Relaxed surfaces of AlNbF8 (P-1)

Miller indices refer to the conventional cell with roughly a = 5.0 Å, b = 5.0 Å, c = 11.2 Å, alpha = 89.8°, beta = 102.8°, gamma = 91.1°. A slab's termination, or an adsorbate's site, needn't be the most stable one. Unless it was free, the lattice is the bulk crystal's, which may come from another functional.

A (001) slab (2 Al, 16 F and 2 Nb atoms), relaxed in r2SCAN+rVV10:
20
Lattice="4.9606 0 0 0.0972 4.9982 0 0 0 23.8656" pbc="T T F"
F 4.606 2.656 7.425
F 2.979 4.898 7.426
Nb 3.784 3.77 8.625
F 2.304 2.677 8.923
F 0.291 4.867 8.96
F 4.565 2.667 10.184
F 2.977 4.849 10.185
F 1.413 1.449 11.533
F 1.153 3.955 11.745
Al 2.475 0.052 11.933
Al 5.004 2.552 11.933
F 3.895 1.148 12.12
F 3.634 3.654 12.333
F 2.07 0.254 13.68
F 0.482 2.436 13.682
F 4.756 0.236 14.906
F 2.743 2.426 14.943
Nb 1.264 1.333 15.241
F 2.068 0.205 16.44
F 0.441 2.447 16.441

A (001) slab (4 Al, 32 F and 4 Nb atoms), relaxed in r2SCAN+rVV10 with the first 26 atoms held:
40
Lattice="4.9606 0 0 0.0972 4.9982 0 0 0 34.6314" pbc="T T F"
F 1.468 1.502 11.524
F 1.098 4.01 11.756
Al 2.475 0.052 11.933
Al 5.004 2.552 11.933
F 3.949 1.093 12.109
F 3.58 3.601 12.342
F 2.09 0.28 13.702
F 0.48 2.44 13.705
F 4.77 0.218 14.948
F 2.741 2.467 14.997
Nb 1.269 1.345 15.277
F 2.105 0.208 16.466
F 0.414 2.456 16.476
F 4.58 0.201 18.156
F 2.888 2.448 18.165
Nb 3.724 1.312 19.355
F 2.252 0.19 19.635
F 0.224 2.439 19.684
F 4.513 0.216 20.927
F 2.903 2.376 20.929
F 1.511 4.054 22.289
F 1.044 1.563 22.522
Al 4.95 0.105 22.699
Al 2.518 2.604 22.699
F 3.993 3.645 22.875
F 3.526 1.154 23.108
F 4.623 2.658 7.429
F 2.967 4.885 7.428
Nb 3.781 3.761 8.625
F 2.309 2.654 8.909
F 0.276 4.875 8.967
F 4.566 2.664 10.185
F 2.958 4.825 10.187
F 2.133 2.83 24.445
F 0.524 4.991 24.446
F 2.684 0.002 25.722
F 4.814 2.78 25.665
Nb 1.31 3.893 26.007
F 2.123 2.769 27.204
F 0.468 4.997 27.203
